Relaxed point defects in CaSnN2 (R-3m)

Each is one defect in a periodic cell, named by the atoms that it adds and removes. Nearby atoms may have rearranged, and its site needn't be the most stable one. Unless it was free, the lattice is the bulk crystal's, which may come from another functional.

Al in place of one Sn atom (AlCa15N30Sn14, charge +3), loosely relaxed in r2SCAN+rVV10:
60
Lattice="4.9503 -8.5742 0 -3.3002 -7.6215 5.4949 -8.2505 -0.9527 -5.4949" pbc="T T T"
Ca -3.294 -9.392 -5.311
N -5.011 -2.87 -3.983
N -5.021 -8.563 -3.936
N -1.649 -8.557 -3.899
N -6.656 -5.732 -3.947
N -3.341 -5.715 -3.929
N -8.295 -2.834 -3.949
Sn -5.009 -4.795 -2.757
Sn -8.279 -4.736 -2.762
Sn -3.445 -1.995 -2.85
Sn -4.993 -10.46 -2.743
Sn -1.703 -10.475 -2.738
Sn -6.646 -7.618 -2.721
Sn -3.332 -7.609 -2.704
Sn -0.019 -7.629 -2.716
Sn -1.691 -4.808 -2.744
N -4.988 -12.381 -1.567
N -8.317 -6.677 -1.565
N -6.621 -3.819 -1.568
N -3.3 -3.767 -1.566
N -6.657 -9.524 -1.545
N -3.333 -9.525 -1.542
N 0.022 -9.532 -1.542
N -4.985 -6.665 -1.534
N -1.674 -6.675 -1.519
Ca -3.329 -11.479 -0.08
Ca -4.977 -14.277 0.01
Ca -6.631 -11.438 -0.021
Ca -0.035 -11.417 -0.014
Ca -4.954 -8.579 0.029
Ca -1.735 -8.573 0.036
Ca -8.265 -8.54 0.015
Ca -6.637 -5.715 -0.015
Ca -3.341 -5.673 -0.048
Ca -0.028 -5.708 -0.034
Ca 3.277 -5.708 0.002
Ca -1.632 -2.859 -0.01
Ca 1.605 -2.918 0.036
Ca 1.521 -8.505 0.082
N -0.033 -13.301 1.518
N -1.734 -10.484 1.549
N 1.617 -10.45 1.512
N -1.686 -4.698 1.493
N -3.321 -13.36 1.555
N -4.952 -10.454 1.61
N -6.573 -7.66 1.635
N -3.338 -7.597 1.613
N -0.097 -7.624 1.592
Al -3.322 -10.022 2.463
Sn -4.922 -6.54 2.646
Sn -1.705 -6.517 2.642
Sn -1.673 -12.4 2.732
Sn 1.626 -12.322 2.73
Sn -0.03 -9.549 2.716
N -2.98 -8.855 3.829
N -1.622 -14.337 3.947
N 1.634 -14.272 3.926
N -3.327 -11.449 3.886
N -0.041 -11.417 3.924
N -1.754 -8.539 4.151

Al in place of one Sn atom (AlCa32N64Sn31, charge -1), relaxed in r2SCAN+rVV10:
128
Lattice="-13.2009 0 0 -6.6004 -11.4323 0 -6.6004 -3.8108 10.9899" pbc="T T T"
N -18.154 -10.482 1.546
N -14.853 -10.48 1.546
N -11.555 -10.48 1.547
N -8.253 -10.481 1.546
N -16.502 -7.623 1.546
N -9.905 -7.623 1.548
N -6.603 -7.623 1.548
N -14.853 -4.767 1.547
N -11.554 -4.767 1.548
N -8.253 -4.766 1.548
N -4.951 -4.766 1.548
N -13.203 -1.908 1.546
N -9.903 -1.908 1.548
N -6.603 -1.906 1.549
N -3.304 -1.908 1.548
N -13.204 -7.624 1.554
Sn -14.854 -12.384 2.747
Sn -11.551 -12.384 2.748
Sn -16.503 -9.528 2.748
Sn -13.202 -9.527 2.745
Sn -9.902 -9.528 2.747
Sn -18.151 -6.672 2.747
Sn -14.852 -6.67 2.745
Sn -11.553 -6.67 2.745
Sn -8.252 -6.672 2.748
Sn -16.5 -3.812 2.748
Sn -13.202 -3.812 2.748
Sn -9.904 -3.811 2.748
Sn -6.601 -3.812 2.748
Sn -6.602 -9.529 2.751
Sn -14.851 -0.953 2.751
Sn -11.553 -0.953 2.751
N -19.802 -11.432 3.942
N -16.503 -11.432 3.949
N -13.201 -11.433 3.947
N -9.899 -11.433 3.948
N -18.153 -8.576 3.949
N -14.852 -8.574 3.95
N -11.551 -8.574 3.949
N -8.25 -8.575 3.948
N -16.502 -5.716 3.947
N -13.201 -5.716 3.949
N -9.899 -5.715 3.947
N -6.6 -5.717 3.947
N -14.85 -2.856 3.948
N -11.552 -2.856 3.948
N -8.251 -2.857 3.947
N -4.949 -2.857 3.947
Ca -23.089 -13.33 5.513
Ca -19.802 -13.316 5.536
Ca -16.516 -13.331 5.512
Ca -21.435 -10.49 5.534
Ca -18.172 -10.491 5.537
Ca -14.856 -10.483 5.5
Ca -11.548 -10.484 5.499
Ca -19.802 -7.639 5.513
Ca -16.507 -7.624 5.5
Ca -13.203 -7.622 5.498
Ca -9.898 -7.624 5.499
Ca -14.853 -4.759 5.499
Ca -11.552 -4.759 5.499
Ca -8.253 -4.765 5.497
Ca -4.951 -4.764 5.497
Ca -6.601 -1.905 5.497
N -14.856 -12.388 7.042
N -11.55 -12.388 7.043
N -16.496 -9.524 7.038
N -13.203 -9.529 7.041
N -9.911 -9.525 7.038
N -18.157 -6.672 7.042
N -14.853 -6.67 7.041
N -11.553 -6.67 7.041
N -8.251 -6.673 7.042
N -16.503 -3.809 7.043
N -13.204 -3.821 7.038
N -9.904 -3.81 7.042
N -6.603 -3.813 7.035
N -21.407 -12.358 7.07
N -18.2 -12.36 7.07
N -19.805 -9.585 7.071
Sn -21.427 -14.247 8.243
Sn -18.178 -14.247 8.242
Sn -23.053 -11.433 8.242
Al -19.814 -11.434 8.246
Sn -16.554 -11.433 8.242
Sn -13.203 -11.433 8.243
Sn -21.428 -8.618 8.242
Sn -18.178 -8.62 8.243
Sn -14.855 -8.577 8.246
Sn -11.549 -8.576 8.245
Sn -16.503 -5.718 8.243
Sn -13.202 -5.713 8.245
Sn -9.902 -5.717 8.243
Sn -6.602 -5.721 8.24
Sn -8.255 -2.857 8.24
Sn -4.949 -2.858 8.24
N -23.109 -13.342 9.446
N -19.803 -13.279 9.414
N -16.495 -13.342 9.447
N -13.202 -13.338 9.444
N -21.399 -10.512 9.411
N -18.197 -10.506 9.418
N -14.853 -10.478 9.443
N -11.547 -10.479 9.443
N -19.802 -7.614 9.447
N -16.501 -7.624 9.443
N -9.899 -7.625 9.443
N -18.152 -4.764 9.444
N -14.849 -4.761 9.443
N -11.553 -4.761 9.443
N -8.251 -4.764 9.445
N -13.2 -7.621 9.45
Ca -18.171 -12.374 10.95
Ca -19.802 -15.228 10.972
Ca -21.435 -12.376 10.952
Ca -14.857 -12.383 10.986
Ca -11.549 -12.384 10.986
Ca -23.087 -9.536 10.972
Ca -19.802 -9.55 10.951
Ca -16.516 -9.535 10.973
Ca -13.201 -9.529 10.988
Ca -18.152 -6.676 10.985
Ca -14.853 -6.668 10.988
Ca -11.551 -6.669 10.988
Ca -8.252 -6.675 10.986
Ca -16.499 -3.81 10.985
Ca -9.907 -3.809 10.986
Ca -6.602 -3.812 10.988

Al in place of one Sn atom (AlCa32N64Sn31, charge +1), loosely relaxed in r2SCAN+rVV10:
128
Lattice="-13.2009 0 0 -6.6004 -11.4323 0 -6.6004 -3.8108 10.9899" pbc="T T T"
Ca -19.774 -11.43 0
Ca -16.454 -11.419 0
Ca -18.095 -8.582 0.001
Ca -8.245 -8.582 -0.001
Ca -9.89 -5.714 0.014
Ca -6.588 -5.733 0.004
Ca -4.925 -2.872 0
Ca -14.83 -2.843 -0.001
Ca -3.319 -5.686 0.06
Ca -13.132 -5.592 0.203
N -18.118 -10.484 1.531
N -14.807 -10.459 1.521
N -11.53 -10.476 1.539
N -8.224 -10.486 1.535
N -16.43 -7.619 1.502
N -9.886 -7.629 1.543
N -6.569 -7.631 1.53
N -8.223 -4.773 1.543
N -4.922 -4.775 1.531
N -13.171 -1.913 1.548
N -9.866 -1.901 1.542
N -6.572 -1.922 1.543
N -3.278 -1.908 1.543
N -13.167 -7.618 1.62
N -14.85 -4.756 1.563
N -11.492 -4.734 1.6
Sn -18.117 -12.378 2.738
Sn -19.769 -9.53 2.735
Sn -16.461 -9.523 2.724
Sn -13.167 -9.531 2.748
Sn -9.874 -9.531 2.734
Sn -18.121 -6.679 2.735
Sn -8.222 -6.677 2.735
Sn -6.572 -3.818 2.735
Sn -8.221 -0.955 2.735
Sn -4.922 -0.956 2.736
Sn -14.824 -0.948 2.736
Sn -14.822 -6.687 2.768
Sn -11.51 -6.687 2.774
Sn -16.476 -3.811 2.751
Sn -13.168 -3.796 2.78
Sn -9.861 -3.808 2.755
N -19.769 -11.442 3.934
N -16.472 -11.43 3.933
N -13.174 -11.44 3.941
N -9.864 -11.439 3.946
N -18.113 -8.576 3.918
N -8.217 -8.582 3.932
N -16.481 -5.732 3.939
N -6.568 -5.708 3.924
N -14.827 -2.865 3.95
N -8.222 -2.86 3.944
N -4.92 -2.863 3.94
N -14.83 -8.589 3.958
N -11.507 -8.592 3.97
N -13.171 -5.718 3.957
N -9.86 -5.733 3.955
N -11.515 -2.856 3.957
Ca -19.762 -7.598 5.444
Ca -13.172 -1.952 5.444
Ca -21.375 -10.487 5.505
Ca -18.161 -10.48 5.516
Ca -14.836 -10.492 5.48
Ca -11.525 -10.495 5.459
Ca -16.482 -7.646 5.49
Ca -13.17 -7.65 5.495
Ca -9.859 -7.643 5.478
Ca -18.121 -4.772 5.479
Ca -14.828 -4.802 5.486
Ca -11.517 -4.797 5.487
Ca -8.223 -4.768 5.479
Ca -16.46 -1.927 5.464
Ca -9.893 -1.908 5.488
Ca -6.582 -1.918 5.472
N -14.85 -12.4 7.034
N -11.536 -12.417 7.006
N -19.784 -9.468 6.976
N -18.125 -6.66 7.036
N -14.826 -6.713 7.033
N -11.501 -6.723 7.044
N -8.226 -6.66 7.021
N -13.176 -3.885 6.991
N -16.48 -3.824 7.038
N -9.876 -3.83 7.034
N -6.577 -3.815 7.033
N -21.384 -12.379 7.1
N -18.202 -12.397 7.075
N -16.493 -9.564 7.054
N -13.161 -9.568 7.051
N -9.82 -9.592 7.102
Al -19.783 -11.907 8.048
Sn -9.965 -11.534 8.136
Sn -16.507 -11.465 8.213
Sn -13.21 -11.452 8.234
Sn -18.171 -8.579 8.206
Sn -14.839 -8.598 8.244
Sn -21.334 -8.515 8.154
Sn -16.478 -5.756 8.24
Sn -13.172 -5.769 8.227
Sn -19.767 -5.7 8.237
Sn -9.866 -5.738 8.233
Sn -14.826 -2.954 8.232
Sn -18.141 -2.894 8.233
Sn -11.533 -2.939 8.23
Sn -8.236 -2.871 8.234
Sn -11.505 -8.607 8.253
N -19.794 -13.521 9.337
N -23.04 -13.316 9.427
N -16.505 -13.34 9.425
N -13.173 -13.337 9.421
N -14.848 -10.498 9.437
N -11.477 -10.509 9.436
N -13.161 -7.658 9.439
N -9.823 -7.69 9.436
N -19.786 -7.584 9.442
N -16.483 -7.639 9.431
N -18.119 -4.754 9.44
N -14.839 -4.822 9.43
N -11.505 -4.826 9.431
N -8.228 -4.76 9.431
N -19.59 -10.894 9.553
N -18.264 -10.315 9.58
Ca -21.26 -12.348 10.91
Ca -18.2 -12.344 10.933
Ca -16.487 -15.233 10.989
Ca -18.107 -6.655 10.984
Ca -14.824 -6.69 10.987
Ca -13.17 -3.844 10.977

Al in place of one Sn atom (AlCa32N64Sn31, atomic moments summing to 0.7 μB), relaxed in r2SCAN+rVV10:
128
Lattice="-13.2009 0 0 -6.6004 -11.4323 0 -6.6004 -3.8108 10.9899" pbc="T T T"
Ca -8.255 -8.568 0
Ca -4.947 -8.57 -0.001
Ca -8.25 -2.855 -0.001
Ca -4.95 -2.857 0.001
Ca 0 0.001 -0.001
N -18.152 -10.48 1.546
N -14.85 -10.479 1.547
N -11.554 -10.48 1.548
N -8.253 -10.48 1.545
N -16.499 -7.623 1.545
N -9.904 -7.622 1.546
N -6.602 -7.621 1.547
N -14.851 -4.766 1.547
N -11.552 -4.767 1.547
N -8.253 -4.765 1.548
N -13.202 -1.907 1.546
N -9.901 -1.908 1.548
N -6.602 -1.905 1.549
N -3.302 -1.907 1.548
N -13.201 -7.623 1.554
N -4.95 -4.766 1.55
Sn -14.853 -12.383 2.745
Sn -16.501 -9.526 2.748
Sn -13.201 -9.525 2.746
Sn -9.901 -9.526 2.748
Sn -6.6 -9.527 2.749
Sn -14.85 -6.668 2.748
Sn -11.552 -6.668 2.749
Sn -16.498 -3.811 2.747
Sn -13.201 -3.81 2.747
Sn -9.903 -3.81 2.748
Sn -6.6 -3.81 2.747
Sn -11.552 -0.953 2.747
Sn -4.951 -0.953 2.744
Sn -1.649 -0.953 2.746
Sn -18.149 -6.671 2.75
Sn -8.251 -6.668 2.751
N -19.801 -11.43 3.94
N -16.503 -11.43 3.949
N -13.2 -11.431 3.947
N -9.897 -11.431 3.949
N -18.152 -8.574 3.949
N -14.851 -8.572 3.95
N -11.549 -8.573 3.95
N -8.248 -8.573 3.948
N -16.501 -5.713 3.947
N -13.2 -5.713 3.949
N -9.899 -5.714 3.947
N -6.598 -5.715 3.945
N -14.849 -2.853 3.948
N -11.551 -2.854 3.948
N -8.251 -2.855 3.945
N -4.948 -2.855 3.947
Ca -23.091 -13.332 5.509
Ca -19.8 -13.317 5.528
Ca -16.513 -13.33 5.51
Ca -13.202 -13.336 5.496
Ca -21.433 -10.493 5.523
Ca -18.168 -10.492 5.524
Ca -14.855 -10.483 5.496
Ca -11.547 -10.485 5.495
Ca -19.8 -7.636 5.51
Ca -16.505 -7.624 5.498
Ca -13.201 -7.622 5.496
Ca -9.896 -7.624 5.497
Ca -14.851 -4.76 5.498
Ca -11.553 -4.76 5.497
Ca -8.251 -4.765 5.495
Ca -4.951 -4.766 5.496
N -14.858 -12.387 7.043
N -11.547 -12.388 7.043
N -16.499 -9.527 7.04
N -13.2 -9.53 7.043
N -9.901 -9.531 7.04
N -18.156 -6.675 7.046
N -14.852 -6.671 7.043
N -11.551 -6.673 7.043
N -8.248 -6.677 7.045
N -16.503 -3.809 7.043
N -13.204 -3.818 7.039
N -9.904 -3.809 7.042
N -6.603 -3.811 7.038
N -21.403 -12.362 7.068
N -18.206 -12.357 7.072
N -19.8 -9.597 7.078
Sn -21.431 -14.253 8.234
Sn -18.176 -14.252 8.233
Sn -23.051 -11.434 8.244
Al -19.803 -11.43 8.243
Sn -16.552 -11.429 8.241
Sn -13.201 -11.432 8.243
Sn -14.853 -8.574 8.248
Sn -11.546 -8.574 8.25
Sn -16.501 -5.715 8.242
Sn -13.2 -5.712 8.244
Sn -9.901 -5.715 8.242
Sn -6.601 -5.718 8.241
Sn -8.255 -2.857 8.235
Sn -4.949 -2.858 8.236
Sn -21.427 -8.612 8.252
Sn -18.172 -8.611 8.25
N -23.104 -13.337 9.445
N -19.803 -13.266 9.407
N -16.5 -13.333 9.444
N -13.202 -13.334 9.443
N -21.396 -10.507 9.413
N -18.199 -10.502 9.417
N -14.854 -10.476 9.442
N -11.544 -10.476 9.442
N -19.798 -7.613 9.445
N -16.499 -7.622 9.441
N -13.198 -7.62 9.446
N -9.897 -7.622 9.442
N -18.15 -4.76 9.441
N -14.846 -4.756 9.44
N -11.554 -4.755 9.441
N -8.251 -4.759 9.442
Ca -23.097 -15.24 10.987
Ca -19.802 -15.228 10.975
Ca -16.506 -15.239 10.988
Ca -21.435 -12.372 10.961
Ca -18.17 -12.371 10.962
Ca -23.089 -9.533 10.974
Ca -19.802 -9.546 10.956
Ca -16.512 -9.531 10.975
Ca -13.2 -9.527 10.988
Ca -21.45 -6.671 10.987
Ca -18.151 -6.672 10.987
